Relaxed surfaces of ZnMgAs2 (Pca21)

Miller indices refer to the conventional cell with roughly a = 7.7 Å, b = 7.5 Å, c = 5.7 Å. A slab's termination, or an adsorbate's site, needn't be the most stable one. Unless it was free, the lattice is the bulk crystal's, which may come from another functional.

A (100) slab (16 As, 8 Mg and 8 Zn atoms), relaxed in r2SCAN+rVV10:
32
Lattice="5.6764 0 0 0 7.5321 0 0 0 28.0618" pbc="T T F"
As 3.693 2.256 7.303
As 4.92 6.117 7.457
Mg 2.859 4.575 7.601
Zn 5.616 0.798 7.72
As 2.055 1.334 8.889
As 0.846 5.264 9.107
Mg 5.373 2.959 9.331
Zn 3.168 6.714 9.265
Mg 2.59 2.826 11.006
Zn 0.206 6.637 11.078
As 3.677 5.225 11.255
As 4.861 1.322 11.397
As 2.049 6.238 12.783
As 0.812 2.315 12.939
Zn 3.022 0.944 13.114
Mg 5.492 4.739 13.166
Zn 0.183 0.944 14.947
Mg 2.654 4.739 14.896
As 3.651 2.315 15.123
As 4.887 6.238 15.279
As 2.022 1.322 16.665
As 0.838 5.225 16.807
Zn 3.044 6.637 16.983
Mg 5.428 2.826 17.055
Mg 2.535 2.959 18.731
Zn 0.33 6.714 18.797
As 3.684 5.264 18.955
As 4.893 1.334 19.172
Zn 2.778 0.798 20.342
Mg 0.021 4.575 20.461
As 2.082 6.117 20.605
As 0.855 2.256 20.759

A (010) slab (16 As, 8 Mg and 8 Zn atoms), relaxed in r2SCAN+rVV10:
32
Lattice="5.6764 0 0 0 7.7324 0 0 0 27.5259" pbc="T T F"
As 4.747 0.634 7.244
As 1.909 3.233 7.244
Zn 0.305 4.932 7.813
Zn 3.143 6.667 7.813
As 3.625 4.428 8.593
As 0.786 7.171 8.593
Mg 2.749 1.391 8.977
Mg 5.587 2.475 8.977
Mg 2.647 4.903 10.995
Mg 5.485 6.696 10.995
As 3.664 0.869 11.444
As 0.826 2.997 11.444
As 4.885 4.541 12.437
As 2.046 7.057 12.437
Zn 0.178 1.046 12.862
Zn 3.016 2.821 12.862
Zn 0.178 4.912 14.664
Zn 3.016 6.687 14.664
As 4.885 0.675 15.088
As 2.046 3.191 15.088
As 3.664 4.735 16.082
As 0.826 6.864 16.082
Mg 2.647 1.037 16.531
Mg 5.485 2.829 16.531
Mg 2.749 5.258 18.549
Mg 5.587 6.341 18.549
As 3.625 0.562 18.933
As 0.786 3.305 18.933
Zn 0.305 1.065 19.713
Zn 3.143 2.801 19.713
As 4.747 4.5 20.282
As 1.909 7.099 20.282

A (111) slab (24 As, 12 Mg and 12 Zn atoms), relaxed in r2SCAN+rVV10 with the first 20 atoms held:
48
Lattice="9.4316 0 0 3.4164 8.9633 0 0 0 25.8868" pbc="T T F"
Mg 7.472 8.407 10.774
Mg 7.306 1.851 10.905
Zn 2.336 1.677 11.124
Zn 11.991 8.279 11.071
As 4.932 8.299 11.724
Mg 5.764 5.774 11.858
Zn 10.283 5.578 12.115
As 8.873 3.461 12.331
As 3.224 4.998 12.417
As 8.793 7.461 12.844
As 7.165 0.161 13.024
As 3.057 2.717 13.292
Mg 5.598 2.191 13.732
As 7.085 4.43 13.694
Zn 10.059 2.085 13.991
As 4.765 8.649 14.142
Mg 4.055 6.114 14.685
Mg 7.306 8.522 14.816
Zn 8.575 5.986 14.981
Zn 11.767 8.348 15.035
As 4.704 1.862 7.491
Zn 2.698 3.223 7.92
Zn 6.043 3.673 8.005
As 2.947 5.699 8.281
As 6.797 7.53 8.333
Mg 9.377 8.608 8.308
Zn 4.38 7.769 8.557
As 8.727 0.605 8.853
As 10.328 2.424 9.257
As 6.697 5.365 9.445
As 10.605 6.666 9.725
Mg 9.089 4.546 9.829
As 4.769 1.994 10.057
Zn 4.045 4.491 10.105
Mg 2.248 3.331 15.8
As 10.969 5.962 15.75
Zn 6.784 3.231 15.995
As 9.139 2.667 16.309
As 5.324 1.235 16.355
As 5.494 5.173 16.677
As 7.188 6.887 16.991
As 9.068 0.449 17.262
Mg 5.577 8.955 17.411
Zn 10.252 8.62 17.503
Mg 8.837 4.935 17.651
As 3.503 2.149 17.779
Mg 3.559 4.775 18.229
As 10.881 6.316 18.249

A (001) slab (16 As, 8 Mg and 8 Zn atoms), relaxed in r2SCAN+rVV10 with the first 16 atoms held:
32
Lattice="7.5321 0 0 0 7.7324 0 0 0 24.4589" pbc="T T F"
As 6.234 0.685 9.998
As 1.299 4.551 9.998
Mg 4.732 2.795 10.609
Mg 2.8 6.661 10.609
Zn 0.929 1.032 10.984
Zn 6.603 4.898 10.984
As 2.314 3.026 11.622
As 5.218 6.892 11.622
As 6.234 3.181 12.836
As 1.299 7.048 12.836
Mg 4.732 1.072 13.448
Mg 2.8 4.938 13.448
Zn 0.929 2.834 13.822
Zn 6.603 6.7 13.822
As 2.314 0.841 14.461
As 5.218 4.707 14.461
As 6.343 3.114 6.938
As 1.189 6.98 6.938
Mg 4.804 1.254 7.832
Mg 2.728 5.121 7.832
Zn 0.649 2.61 8.405
Zn 6.883 6.476 8.405
As 2.303 0.728 8.608
As 5.229 4.594 8.608
As 6.16 0.69 15.763
As 1.372 4.556 15.763
Mg 4.441 2.741 16.213
Mg 3.091 6.608 16.213
Zn 0.824 1.54 16.389
Zn 6.709 5.406 16.389
As 2.234 3.077 17.565
As 5.298 6.944 17.565

A (100) slab (24 As, 12 Mg and 12 Zn atoms), relaxed in r2SCAN+rVV10 with the first 20 atoms held:
48
Lattice="5.6764 0 0 0 7.5321 0 0 0 35.7942" pbc="T T F"
Zn 3.028 0.929 13.13
Mg 5.492 4.732 13.169
Zn 0.19 0.929 14.932
Mg 2.654 4.732 14.892
As 3.667 2.314 15.123
As 4.881 6.234 15.279
As 2.043 1.299 16.649
As 0.829 5.218 16.805
Mg 5.492 2.8 17.036
Zn 3.028 6.603 16.996
Mg 2.654 2.8 18.759
Zn 0.19 6.603 18.798
As 3.667 5.218 18.99
As 4.881 1.299 19.145
As 2.043 6.234 20.515
As 0.829 2.314 20.671
Zn 3.028 0.929 20.862
Mg 5.492 4.732 20.902
Mg 2.654 4.732 22.625
Zn 0.19 0.929 22.664
As 3.699 2.246 7.306
As 4.923 6.104 7.459
Mg 2.863 4.565 7.608
Zn 5.619 0.785 7.721
As 2.058 1.323 8.889
As 0.848 5.252 9.111
Mg 5.383 2.944 9.334
Zn 3.176 6.706 9.269
Mg 2.6 2.809 11.009
Zn 0.207 6.626 11.081
As 3.677 5.213 11.259
As 4.866 1.31 11.402
As 2.048 6.229 12.784
As 0.821 2.309 12.938
As 3.66 2.309 22.857
As 4.886 6.229 23.01
As 2.028 1.31 24.392
As 0.839 5.213 24.535
Zn 3.045 6.626 24.714
Mg 5.438 2.809 24.785
Mg 2.545 2.944 26.46
Zn 0.337 6.706 26.525
As 3.686 5.252 26.684
As 4.897 1.323 26.905
Zn 2.781 0.785 28.074
Mg 0.025 4.565 28.187
As 2.085 6.104 28.335
As 0.861 2.246 28.488

A (010) slab (24 As, 12 Mg and 12 Zn atoms), relaxed in r2SCAN+rVV10 with the first 20 atoms held:
48
Lattice="5.6764 0 0 0 7.7324 0 0 0 35.058" pbc="T T F"
Zn 0.19 1.032 12.834
Zn 3.028 2.834 12.834
Zn 0.19 4.898 14.692
Zn 3.028 6.7 14.692
As 4.881 0.685 15.062
As 2.043 3.181 15.062
As 3.667 4.707 16.077
As 0.829 6.892 16.077
Mg 2.654 1.072 16.563
Mg 5.492 2.795 16.563
Mg 2.654 4.938 18.495
Mg 5.492 6.661 18.495
As 3.667 0.841 18.981
As 0.829 3.026 18.981
As 4.881 4.551 19.997
As 2.043 7.048 19.997
Zn 0.19 1.032 20.366
Zn 3.028 2.834 20.366
Zn 0.19 4.898 22.224
Zn 3.028 6.7 22.224
As 4.763 0.636 7.243
As 1.924 3.23 7.243
Zn 0.317 4.932 7.801
Zn 3.155 6.667 7.801
As 3.638 4.431 8.588
As 0.8 7.167 8.588
Mg 2.76 1.384 8.972
Mg 5.598 2.483 8.972
Mg 2.659 4.911 10.987
Mg 5.497 6.688 10.987
As 3.669 0.86 11.438
As 0.831 3.006 11.438
As 4.895 4.548 12.447
As 2.057 7.051 12.447
As 4.895 0.682 22.611
As 2.057 3.185 22.611
As 3.669 4.726 23.62
As 0.831 6.872 23.62
Mg 2.659 1.045 24.071
Mg 5.497 2.822 24.071
Mg 2.76 5.25 26.086
Mg 5.598 6.349 26.086
As 3.638 0.565 26.47
As 0.8 3.301 26.47
Zn 0.317 1.065 27.257
Zn 3.155 2.801 27.257
As 4.763 4.503 27.815
As 1.924 7.096 27.815

A (111) slab (40 As, 20 Mg and 20 Zn atoms), relaxed in r2SCAN+rVV10 with the first 32 atoms held:
80
Lattice="9.4316 0 0 3.4164 8.9633 0 0 0 33.7082" pbc="T T F"
As 7.165 0.161 13.024
As 3.057 2.717 13.292
Mg 5.598 2.191 13.732
As 7.085 4.43 13.694
Zn 10.059 2.085 13.991
As 4.765 8.649 14.142
Mg 4.055 6.114 14.685
Mg 7.306 8.522 14.816
Zn 8.575 5.986 14.981
Zn 11.767 8.348 15.035
As 10.947 6.006 15.635
Mg 2.347 3.482 15.769
Zn 6.867 3.285 16.025
As 5.457 1.168 16.242
As 9.239 2.706 16.328
As 5.377 5.169 16.755
As 7.165 6.831 16.934
As 9.072 0.425 17.202
As 3.668 2.137 17.605
Mg 5.598 8.862 17.643
Zn 10.059 8.756 17.902
As 10.781 6.357 18.053
Mg 10.071 3.822 18.595
Mg 3.89 6.229 18.727
Zn 5.159 3.694 18.892
Zn 8.351 6.055 18.946
As 7.531 3.713 19.546
Mg 8.362 1.189 19.679
Zn 3.451 0.993 19.936
As 5.823 0.413 20.238
As 5.457 7.839 20.153
As 1.96 2.876 20.666
As 4.731 1.863 7.497
Zn 2.73 3.195 7.939
Zn 6.056 3.664 8.081
As 2.961 5.656 8.293
As 6.776 7.496 8.32
Mg 9.333 8.591 8.342
Zn 4.369 7.728 8.513
As 8.727 0.567 8.788
As 10.28 2.428 9.191
As 6.671 5.377 9.523
As 10.604 6.636 9.696
Mg 9.064 4.552 9.832
As 4.781 1.977 10.074
Zn 4.092 4.5 10.143
Mg 7.388 1.795 10.841
Mg 7.343 8.426 10.752
Zn 11.99 8.245 11.015
Zn 2.178 1.731 11.127
As 4.901 8.309 11.735
Mg 5.775 5.84 11.973
Zn 10.293 5.61 12.099
As 8.852 3.458 12.314
As 3.231 5.002 12.44
As 8.778 7.474 12.81
As 3.764 4.526 20.888
As 9.048 7.092 21.111
As 3.666 8.798 21.525
Mg 11.592 6.547 21.563
Zn 6.557 6.409 21.77
As 7.347 4.05 21.98
Mg 6.681 1.465 22.529
Mg 9.905 3.955 22.621
Zn 1.752 1.464 22.721
Zn 4.999 3.783 22.942
As 4.145 1.382 23.575
Mg 8.22 7.691 23.592
Zn 3.361 7.591 23.824
As 5.706 7.024 24.113
As 11.335 5.61 24.176
As 8.126 0.582 24.524
As 9.802 2.325 24.78
Mg 8.176 4.367 25.234
As 5.649 4.844 25.154
Zn 3.411 4.019 25.324
Mg 1.998 0.355 25.405
As 9.503 6.533 25.576
Mg 6.136 0.192 26.015
As 4.028 1.721 26.08
